Relaxed point defects in SrTiO3 (Pm-3m)

Each is one defect in a periodic cell, named by the atoms that it adds and removes. Nearby atoms may have rearranged, and its site needn't be the most stable one. Unless it was free, the lattice is the bulk crystal's, which may come from another functional.

One interstitial Ga atom (GaO36Sr12Ti12, charge +3), loosely relaxed in r2SCAN:
61
Lattice="3.907 7.814 3.907 3.907 3.907 -7.814 -3.907 7.814 -3.907" pbc="T T T"
Ti 1.966 9.676 -9.675
Ti 1.962 13.749 -9.692
Sr -0.023 11.738 -7.876
O 1.951 5.883 -7.833
Sr 3.877 7.741 -7.808
Sr 0.002 7.785 -7.771
O -1.866 9.717 -7.81
O 1.825 9.809 -7.834
O 2.028 13.635 -7.835
Sr 3.886 15.668 -7.8
O 3.9 9.712 -6.041
Ti -1.973 9.851 -5.966
O 0.005 13.581 -5.951
O 3.859 17.566 -5.973
Ti 1.934 5.855 -5.864
O 1.97 7.815 -5.887
Ti 1.957 9.803 -5.866
O 5.739 11.724 -5.901
Ti 1.949 13.666 -5.869
Ti 5.814 13.675 -5.9
O 1.856 15.616 -5.886
O 3.902 5.852 -5.819
O -1.96 7.812 -5.773
O 0.004 9.774 -5.765
O 2.013 11.722 -5.846
O 3.865 13.751 -5.786
Sr 0.006 3.966 -3.926
O 1.921 5.827 -3.901
O -1.87 5.957 -3.907
Ga -1.974 7.805 -3.918
Sr 3.954 7.807 -3.91
Sr 0.606 7.853 -3.884
O -2.066 9.656 -3.923
O 2.11 9.776 -3.908
O 5.665 9.75 -3.924
Sr -0.006 11.672 -3.933
Sr 3.834 11.716 -3.914
Sr 7.18 11.669 -3.937
O 1.841 13.701 -3.901
O -1.992 7.803 -2.063
O -0.001 9.708 -2.081
Ti 5.839 9.714 -1.965
O -1.935 11.7 -1.999
Ti 1.915 13.589 -2.045
O 3.874 13.674 -2.014
O 1.912 3.881 -1.918
O -0.001 5.874 -1.862
Ti 1.994 5.852 -1.923
O 2.04 7.798 -1.926
Ti 1.986 9.774 -1.899
O 1.896 11.73 -1.925
O 5.806 11.716 -1.94
O 3.879 9.814 -1.792
O -0.034 13.72 -1.839
O 2.076 5.835 -0.009
Sr 0.006 7.809 -0.027
Sr 3.877 7.812 0.014
O 1.799 9.782 -0.003
Ti 1.899 5.846 1.891
O 3.867 9.741 1.854
O 1.951 11.736 1.903

One interstitial Ga atom (GaO36Sr12Ti12, charge +1), loosely relaxed in r2SCAN:
61
Lattice="3.907 7.814 3.907 3.907 3.907 -7.814 -3.907 7.814 -3.907" pbc="T T T"
O -0.004 9.914 -9.898
O 1.872 7.87 -9.658
Sr -0.005 7.823 -7.806
O -1.863 9.71 -7.788
O 1.836 9.895 -7.846
Sr -0.032 11.711 -7.79
Sr 3.907 11.707 -7.81
O 2.199 13.736 -7.708
Sr 4.011 15.677 -7.69
O 2.076 7.828 -5.979
O 3.86 9.866 -6.023
Ti 1.941 5.824 -5.924
O 0.053 6.011 -5.935
Ti -1.991 9.724 -5.904
Ti 1.912 9.74 -5.887
O 2.082 15.658 -5.862
O 0.004 9.672 -5.79
O 1.881 11.755 -5.812
Ti 1.968 13.688 -5.783
O 5.7 7.888 -5.73
O 3.946 13.64 -5.722
O 4.023 5.835 -5.643
Sr 0.035 11.734 -3.991
Sr 0.032 3.908 -3.919
O 1.905 5.965 -3.919
Sr 0.045 7.796 -3.948
Sr 3.868 7.821 -3.904
O 2.044 9.71 -3.913
O 5.575 9.758 -3.891
Sr 3.856 11.73 -3.945
O 5.997 13.546 -3.92
O 1.939 13.776 -3.899
O -1.892 9.968 -3.809
Ga -3.021 8.638 -3.061
O 2.043 3.919 -2.051
O 0.03 13.397 -2.053
O 0.007 2.043 -2.004
Ti 1.941 5.843 -2.025
Ti -1.949 5.86 -1.957
O 3.925 5.982 -2.021
Ti 2.056 9.784 -1.95
Ti 5.869 9.756 -1.986
O 0.133 10.12 -1.95
O 2.232 11.75 -2.039
Ti 1.957 13.629 -1.956
O -0.011 5.796 -1.921
O 1.84 7.855 -1.862
O -1.665 7.981 -1.92
O 5.768 11.731 -1.874
O 1.842 15.627 -1.868
O 3.926 9.649 -1.802
Ti -1.648 10.045 -1.692
Sr -0.027 3.893 -0.061
O 1.982 5.72 -0.061
Sr 3.927 7.799 -0.071
O 1.917 9.96 0.009
O 2.011 13.612 -0.01
O 1.913 7.843 1.645
Ti 1.811 5.818 1.783
Ti 1.935 9.767 1.909
Sr 3.388 7.275 3.333

One interstitial Ga atom (GaO36Sr12Ti12, charge +2, atomic moments summing to 0.8 μB), loosely relaxed in r2SCAN:
61
Lattice="3.907 7.814 3.907 3.907 3.907 -7.814 -3.907 7.814 -3.907" pbc="T T T"
Ga 0.874 12.587 -10.775
O 0.009 9.974 -9.931
O 1.872 7.86 -9.672
O 2.136 5.717 -7.822
Sr -0.01 7.825 -7.805
O -1.853 9.715 -7.794
O 1.82 9.875 -7.847
Sr -0.039 11.701 -7.765
O 2.231 13.742 -7.712
O 0.045 6.006 -5.957
O 2.059 7.825 -5.971
O 3.863 9.836 -6.045
Ti 1.922 5.829 -5.919
Ti -1.996 9.724 -5.913
Ti 1.894 9.737 -5.887
O 2.098 15.668 -5.87
O -0.001 9.683 -5.775
O 1.895 11.754 -5.819
Ti 1.965 13.686 -5.779
O 5.708 7.883 -5.738
O 3.953 13.634 -5.703
O 3.999 5.83 -5.596
Sr 0.024 11.736 -3.997
Sr 0.028 3.902 -3.921
O -1.894 5.827 -3.917
O 1.878 5.955 -3.916
Sr 0.032 7.796 -3.947
Sr 3.872 7.824 -3.905
O 2.056 9.716 -3.916
O 5.626 9.782 -3.92
Sr 3.873 11.716 -3.944
O 1.925 13.77 -3.901
O -1.947 9.938 -3.804
O 0.003 2.015 -2.015
O 2.024 3.916 -2.041
Ti 1.938 5.841 -2.038
O 3.928 5.971 -2.034
Ti 2.069 9.768 -1.965
Ti 5.883 9.767 -1.998
O 0.139 10.111 -1.975
O 2.215 11.751 -2.02
O 0.016 13.42 -2.042
Ti 1.959 13.622 -1.957
O -0.015 5.8 -1.91
Ti -1.937 5.856 -1.948
O 1.849 7.851 -1.871
O -1.682 7.967 -1.921
O 5.762 11.736 -1.877
O 1.834 15.631 -1.858
O 3.937 9.656 -1.827
Ti -1.612 10.066 -1.672
Sr -0.044 3.886 -0.077
O 1.978 5.719 -0.057
Sr 3.916 7.795 -0.078
Sr 0.003 7.807 0
O 1.908 9.92 0.01
Sr 0.12 11.799 0.116
O 1.916 7.805 1.683
Ti 1.786 5.817 1.76
Ti 1.926 9.776 1.906
Sr 3.455 7.323 3.33
